Relaxed crystal structures

Cd4TeS3 (R3m), relaxed in HSE06+D3:
{"group": "R3m", "cell": {"a": 4.211, "c": 41.472}, "sites": [["Cd", "3a", 0, 0, 0], ["Cd", "3a", 0, 0, 0.2366], ["Cd", "3a", 0, 0, 0.4906], ["Cd", "3a", 0, 0, 0.7449], ["Te", "3a", 0, 0, 0.3037], ["S", "3a", 0, 0, 0.0602], ["S", "3a", 0, 0, 0.5514], ["S", "3a", 0, 0, 0.8057]]}

Cd5OS4 (Cmc21), relaxed in HSE06+D3:
{"group": "Cmc2_1", "cell": {"a": 3.988, "b": 34.621, "c": 6.502}, "sites": [["Cd", "4a", 0, 0.0746, 0.9951], ["Cd", "4a", 0, 0.2653, -0.0226], ["Cd", "4a", 0, 0.469, -0.0104], ["Cd", "4a", 0, 0.6585, 0.985], ["Cd", "4a", 0, 0.8655, 0.046], ["S", "4a", 0, 0.0688, 0.3785], ["S", "4a", 0, 0.2724, 0.3628], ["S", "4a", 0, 0.4624, 0.3739], ["S", "4a", 0, 0.6651, 0.3742], ["O", "4a", 0, 0.8659, 0.3821]]}

Cs2Cd2S3 (C2/m), relaxed in HSE06+D3:
{"group": "C2/m", "cell": {"a": 14.033, "b": 4.208, "c": 8.557, "beta": 123.97}, "sites": [["Cs", "4i", 0.4345, 0, 0.6516], ["Cd", "4i", 0.1963, 0, 0.0779], ["S", "2a", 0, 0, 0], ["S", "4i", 0.1853, 0, 0.7581]]}

HgCd2S3 (Cc), relaxed in HSE06+D3:
{"group": "Cc", "cell": {"a": 7.126, "b": 12.342, "c": 7.132, "beta": 109.51}, "sites": [["Hg", "4a", 0, 0.0841, 0], ["Cd", "4a", 0.0002, 0.25, 0.4997], ["Cd", "4a", 0.4989, 0.0829, 0.4996], ["S", "4a", 0.3736, 0.4161, 0.1234], ["S", "4a", 0.3743, 0.2486, 0.6259], ["S", "4a", 0.3768, 0.0836, 0.1258]]}

Cd5SeS4 (Cmc21), relaxed in HSE06+D3:
{"group": "Cmc2_1", "cell": {"a": 4.145, "b": 35.909, "c": 6.753}, "sites": [["Cd", "4a", 0, 0.0642, 0.0021], ["Cd", "4a", 0, 0.2672, 0.0021], ["Cd", "4a", 0, 0.4659, 0.0022], ["Cd", "4a", 0, 0.6692, 0.001], ["Cd", "4a", 0, 0.8668, 0.9834], ["S", "4a", 0, 0.0662, 0.3753], ["S", "4a", 0, 0.265, 0.3753], ["S", "4a", 0, 0.468, 0.3758], ["S", "4a", 0, 0.6671, 0.3732], ["Se", "4a", 0, 0.8672, 0.3714]]}
